Relaxed surfaces of Lu2Ti2Se2O5 (I4/mmm)

Miller indices refer to the conventional cell with roughly a = 3.8 Å, c = 23.9 Å. A slab's termination, or an adsorbate's site, needn't be the most stable one. Unless it was free, the lattice is the bulk crystal's, which may come from another functional.

A (001) slab (2 Lu, 5 O, 2 Se and 2 Ti atoms), relaxed in r2SCAN:
11
Lattice="3.7539 0 0 0 3.7539 0 0 0 24.9217" pbc="T T F"
Se 0 0 7.584
Lu 1.877 1.877 8.732
O 1.877 0 10.186
O 0 1.877 10.186
Ti 0 0 10.658
O 0 0 12.461
Ti 0 0 14.264
O 1.877 0 14.735
O 0 1.877 14.735
Lu 1.877 1.877 16.19
Se 0 0 17.338

A (103) slab (8 Lu, 20 O, 8 Se and 8 Ti atoms), relaxed in r2SCAN:
44
Lattice="3.7539 0 0 -1.8769 13.3129 0 0 0 29.5397" pbc="T T F"
Se 1.877 5.474 7.73
O 1.877 9.123 9.23
O 1.877 12.139 9.165
Ti 1.877 7.209 9.376
O 0 7.108 9.708
Lu 0 4.82 9.914
Lu 0 13.06 9.9
Ti 1.877 10.545 10.224
Se 1.877 2.613 10.545
O 0 10.956 10.643
O 1.877 5.778 10.756
Se 1.877 13.211 11.996
O 1.877 9.913 12.218
O 0 4.856 12.277
Ti 1.877 5.4 12.582
Lu 0 11.19 12.918
Lu 0 2.689 13.082
O 1.877 6.993 13.365
O 1.877 3.865 13.743
Ti 1.877 8.788 13.791
O 0 9.1 13.977
Se 1.877 1.009 14.503
Se 1.877 11.328 15.037
O 0 3.236 15.562
Ti 1.877 3.548 15.749
O 1.877 8.471 15.796
O 1.877 5.343 16.175
Lu 0 9.647 16.457
Lu 0 1.146 16.621
Ti 1.877 6.936 16.958
O 1.877 2.423 17.322
O 0 7.48 17.263
Se 0 12.438 17.543
O 1.877 6.559 18.784
O 0 1.38 18.896
Se 1.877 9.723 18.995
Ti 1.877 1.791 19.316
Lu 0 7.516 19.626
Lu 1.877 12.589 19.639
O 0 5.228 19.832
Ti 1.877 5.127 20.164
O 1.877 3.213 20.31
O 1.877 0.197 20.375
Se 1.877 6.862 21.809

A (105) slab (8 Lu, 20 O, 8 Se and 8 Ti atoms), relaxed in r2SCAN:
44
Lattice="3.7539 0 0 -1.8769 15.284 0 0 0 30.0735" pbc="T T F"
Se 1.877 1.092 7.954
Lu 0 0.081 9.947
Ti 1.877 2.517 9.902
O 0 2.356 10.153
O 1.877 4.359 10.418
Se 0 13.166 10.382
O 1.877 7.213 10.875
O 1.877 0.928 11.005
Ti 1.877 5.507 11.711
Lu 0 7.968 11.751
O 0 5.78 12.203
O 1.877 15.004 12.374
Ti 1.877 0.09 12.645
Lu 1.877 12.713 12.563
Se 0 10.554 13.025
O 0 13.648 13.569
O 1.877 4.602 13.671
O 1.877 1.534 13.756
Se 1.877 7.736 13.81
Lu 0 5.694 14.57
Ti 1.877 3.02 14.737
O 1.877 12.437 14.935
O 0 3.45 15.138
Ti 0 12.867 15.337
Lu 1.877 10.193 15.503
Se 0 8.151 16.264
O 0 14.353 16.317
O 0 11.285 16.403
O 1.877 2.239 16.505
Se 1.877 5.333 17.048
Ti 1.877 0.513 17.428
Lu 0 3.174 17.511
O 0 0.883 17.7
O 1.877 10.107 17.871
Lu 1.877 7.919 18.323
Ti 0 10.38 18.363
O 0 14.959 19.069
O 0 8.674 19.199
Se 1.877 2.721 19.691
O 0 11.528 19.655
O 1.877 13.531 19.921
Lu 0 0.522 20.127
Ti 0 13.371 20.172
Se 0 14.795 22.12

A (314) slab (18 Lu, 45 O, 18 Se and 18 Ti atoms), relaxed in r2SCAN:
99
Lattice="11.8709 0 0 -1.1871 12.2949 0 0 0 26.4275" pbc="T T F"
Se 10.44 3.904 6.791
O 9.237 0.755 8.239
Ti 9.295 2.544 8.349
O 7.612 3.235 8.624
O 4.149 10.27 8.633
Se 6.078 5.988 8.662
Lu 5.866 8.858 8.692
O 1.663 3.14 8.809
O 10.197 11.257 8.79
Lu 0.082 4.505 9.02
Se 8.519 8.818 9.027
Ti 8.523 11.451 9.066
O 5.87 1.02 9.503
Ti 5.945 2.841 9.494
Se 2.231 6.361 9.6
O 6.462 10.851 9.611
Lu 2.475 9.328 9.688
O 0.831 10.723 9.741
O 10.078 3.275 9.877
O 4.249 3.46 9.868
Ti 4.746 11.537 9.946
Lu 8.251 4.927 10.134
Ti 2.428 3.007 10.351
Lu 10.749 9.974 10.44
Se 10.594 6.369 10.746
O 2.508 1.238 10.815
O 3.095 11.146 10.915
O 8.768 11.458 10.931
O 6.636 3.58 10.984
O 0.583 3.723 11.049
Lu 4.654 5.422 11.097
Se 4.803 8.434 11.05
Ti 1.238 11.792 11.208
Lu 7.157 10.076 11.692
Ti 10.744 3.295 11.786
O -0.569 11.572 11.902
O 5.431 11.553 11.877
O 2.905 4.167 12.024
Se 1.189 8.783 12.021
O 8.934 3.948 12.186
Se 7.131 6.491 12.182
O 10.781 1.596 12.33
Lu 1.146 5.642 12.291
Ti 9.558 12.083 12.625
Ti 7.129 3.614 12.926
Se 9.52 9.186 12.899
Lu 3.549 10.192 12.946
O 5.317 4.189 13.149
O 1.779 11.622 13.146
O 7.123 1.834 13.214
O 11.279 4.34 13.282
O 7.741 11.774 13.279
Ti 7.116 0.054 13.502
Lu 9.509 5.771 13.482
Se 3.538 6.777 13.528
Ti 3.5 3.879 13.803
O 3.464 2.071 14.097
Lu 0.041 10.321 14.136
Se 5.927 9.472 14.246
O 4.124 12.015 14.242
Se -0.002 7.18 14.406
O 10.153 11.796 14.403
O 1.756 4.391 14.525
Ti 3.501 0.373 14.642
O 7.627 4.41 14.55
Lu 5.901 5.886 14.736
Ti -0.051 4.171 15.22
Lu 8.404 10.541 15.33
O 7.609 0.088 15.444
Se 8.254 7.529 15.377
O 0.604 12.239 15.379
O 4.29 4.504 15.497
O 9.963 4.817 15.512
O -0.134 2.429 15.612
Se 2.464 9.593 15.681
Lu 2.309 5.989 15.987
Ti -0.054 0.66 16.077
Lu 4.806 11.036 16.294
Ti 8.312 4.426 16.482
O 9.996 0.207 16.56
O 4.167 0.393 16.55
O 0.356 5.24 16.687
Lu 10.583 6.634 16.74
O 6.596 5.112 16.816
Se 10.827 9.602 16.828
Ti 8.3 0.827 16.933
O 8.375 2.648 16.925
Ti 4.535 4.511 17.361
Se 4.539 7.144 17.401
Lu 1.105 11.457 17.407
O 0.711 0.528 17.618
O 2.861 4.706 17.637
Lu 7.192 7.105 17.736
O 6.633 0.433 17.804
O 8.909 5.693 17.794
Se 6.98 9.974 17.765
Ti 4.95 1.124 18.078
O 5.008 2.912 18.188
Se 2.618 12.059 19.636

A (211) slab (14 Lu, 35 O, 14 Se and 14 Ti atoms), relaxed in r2SCAN:
77
Lattice="8.394 0 0 2.5182 12.0926 0 0 0 28.3211" pbc="T T F"
O 9.888 9.878 7.705
Se 0.907 3.585 7.759
O 4.181 9.777 8.495
Lu 8.636 8.586 8.658
O 0.255 0.219 8.947
Ti 2.638 10.445 8.952
Ti 8.44 1.943 9.253
O 6.884 9.718 9.296
Se 2.522 7.077 9.355
O 6.816 2.326 9.998
Lu 2.417 4.275 9.956
Lu 5.019 8.695 10.062
Se 5.066 4.619 10.2
O 9.299 9.883 10.231
O 4.962 0.256 10.602
O 0.916 2.668 10.735
Ti 7.56 10.547 10.763
Ti 5.133 2.069 10.867
Se 7.482 7.136 10.932
O 3.362 9.941 10.947
O 3.351 2.554 11.487
Lu 7.531 4.001 11.538
O 5.891 10.03 11.735
Lu 10.107 8.479 11.782
Se 1.629 5.194 12.34
O 1.675 0.285 12.447
Ti 1.725 2.084 12.45
O 5.857 2.552 12.451
Ti 4.16 10.559 12.488
O 8.337 10.032 12.582
Se 4.228 7.448 12.715
O 8.391 2.591 13.193
Lu 4.179 4.108 13.177
Lu 6.702 8.64 13.407
O 2.514 10.09 13.417
Se 6.712 5.164 13.904
O 2.537 2.672 14.053
Ti 9.187 10.629 14.125
O 6.715 0.35 14.161
Ti 6.762 2.163 14.196
O 5.018 10.12 14.268
Se 9.237 7.628 14.417
O 5.04 2.702 14.904
Lu 9.247 4.152 14.915
Lu 3.376 8.683 15.144
O 7.558 10.201 15.128
Se 3.327 5.344 15.606
O 7.611 2.76 15.74
Ti 3.395 2.233 15.833
O 3.361 0.414 15.875
O 10.091 10.24 15.87
Ti 5.829 10.708 15.871
Se 5.926 7.598 15.981
Lu 5.842 4.313 16.539
O 1.663 2.761 16.586
Lu 8.417 8.791 16.783
O 4.204 10.238 16.834
O 4.193 2.851 17.374
Se 8.467 5.656 17.389
Ti 2.421 10.722 17.455
Ti 8.388 2.245 17.558
O 6.638 10.124 17.586
O 8.469 0.443 17.719
O 6.649 2.909 18.09
Se 2.489 8.173 18.121
Lu 2.535 4.097 18.259
O 9.133 10.466 18.324
Lu 5.137 8.517 18.365
O 0.671 3.074 19.025
Se 5.033 5.714 18.966
Ti 7.509 10.849 19.068
O 4.781 0.481 19.374
Ti 4.917 2.347 19.37
Lu 7.312 4.206 19.663
O 3.374 3.015 19.826
O 6.061 2.914 20.616
Se 6.647 9.207 20.562

A (310) slab (18 Lu, 45 O, 18 Se and 18 Ti atoms), relaxed in r2SCAN:
99
Lattice="11.8709 0 0 5.9354 12.0635 0 0 0 25.9238" pbc="T T F"
Se 15.041 8.224 7.37
O 3.942 2.205 7.63
O 9.749 2.373 7.553
O 14.491 11.863 7.983
Se 8.397 5.114 8.101
Ti 8.387 1.592 8.263
Lu 2.512 3.548 8.343
Ti 14.267 10.154 8.514
O 6.591 2.165 8.673
Lu 8.217 7.756 8.696
O 12.551 2.422 8.754
O 6.529 9.207 8.941
Ti 4.801 1.667 9.058
Se 10.846 7.623 9.057
O 12.593 9.903 9.113
O 10.61 11.902 9.138
Lu 10.59 3.494 9.206
Se 4.685 5.05 9.259
Ti 10.751 10.159 9.642
Lu 4.772 8.08 9.66
O 8.909 2.18 9.964
O 2.984 2.298 10.003
O 8.897 9.63 10.018
O 15.018 9.661 10.119
Lu 7.084 3.794 10.275
Se 12.976 5.079 10.324
O 7.053 11.934 10.285
Ti 1.153 1.682 10.365
Ti 7.073 10.125 10.477
Lu 13.061 8.289 10.755
O 5.343 2.311 11.016
Se 7.144 6.993 10.956
O 11.297 2.216 11.078
O 5.394 9.675 11.323
O 11.236 9.8 11.343
Lu 3.565 3.779 11.601
Se 9.501 4.751 11.618
Ti 9.509 1.759 11.797
O 15.504 12.01 11.841
Lu 9.489 8.359 11.945
Se 3.542 7.188 11.953
Ti 15.499 10.216 11.975
O 1.743 2.316 12.219
O 7.723 2.221 12.274
O 7.736 9.785 12.396
O 13.672 9.788 12.443
Ti 5.898 1.8 12.718
Lu 11.863 3.72 12.748
Se 5.953 4.751 12.9
O 5.935 0 12.962
Se 11.853 7.313 13.024
Lu 5.943 8.344 13.175
Ti 11.908 10.263 13.206
O 4.135 2.275 13.48
O 10.071 2.279 13.528
O 10.083 9.843 13.65
O 16.063 9.747 13.704
Ti 2.308 1.847 13.948
Lu 8.318 3.705 13.979
Se 14.264 4.875 13.971
O 2.302 0.053 14.083
Ti 8.297 10.305 14.126
Se 8.305 7.312 14.306
Lu 14.242 8.284 14.323
O 6.57 2.263 14.581
O 12.413 2.389 14.601
O 6.509 9.847 14.846
O 12.463 9.753 14.908
Se 10.662 5.07 14.967
Lu 4.746 3.774 15.169
Ti 10.734 1.938 15.447
O 10.753 0.129 15.639
Se 4.831 6.985 15.6
Lu 10.723 8.269 15.648
Ti 16.654 10.381 15.558
O 2.789 2.403 15.805
O 8.909 2.434 15.905
O 14.822 9.765 15.92
O 8.897 9.883 15.96
Ti 7.055 1.905 16.282
Lu 13.034 3.984 16.264
Se 13.121 7.013 16.665
Lu 7.216 8.569 16.718
O 7.197 0.161 16.786
O 5.213 2.16 16.811
Se 6.96 4.441 16.867
Ti 13.005 10.396 16.866
O 11.278 2.856 16.983
Lu 9.589 4.308 17.228
O 5.255 9.641 17.17
O 11.215 9.899 17.251
Ti 3.54 1.91 17.409
Lu 15.294 8.515 17.581
Ti 9.419 10.472 17.661
Se 9.409 6.95 17.823
O 3.316 0.201 17.941
O 13.864 9.859 18.294
O 8.057 9.69 18.371
Se 2.765 3.84 18.554
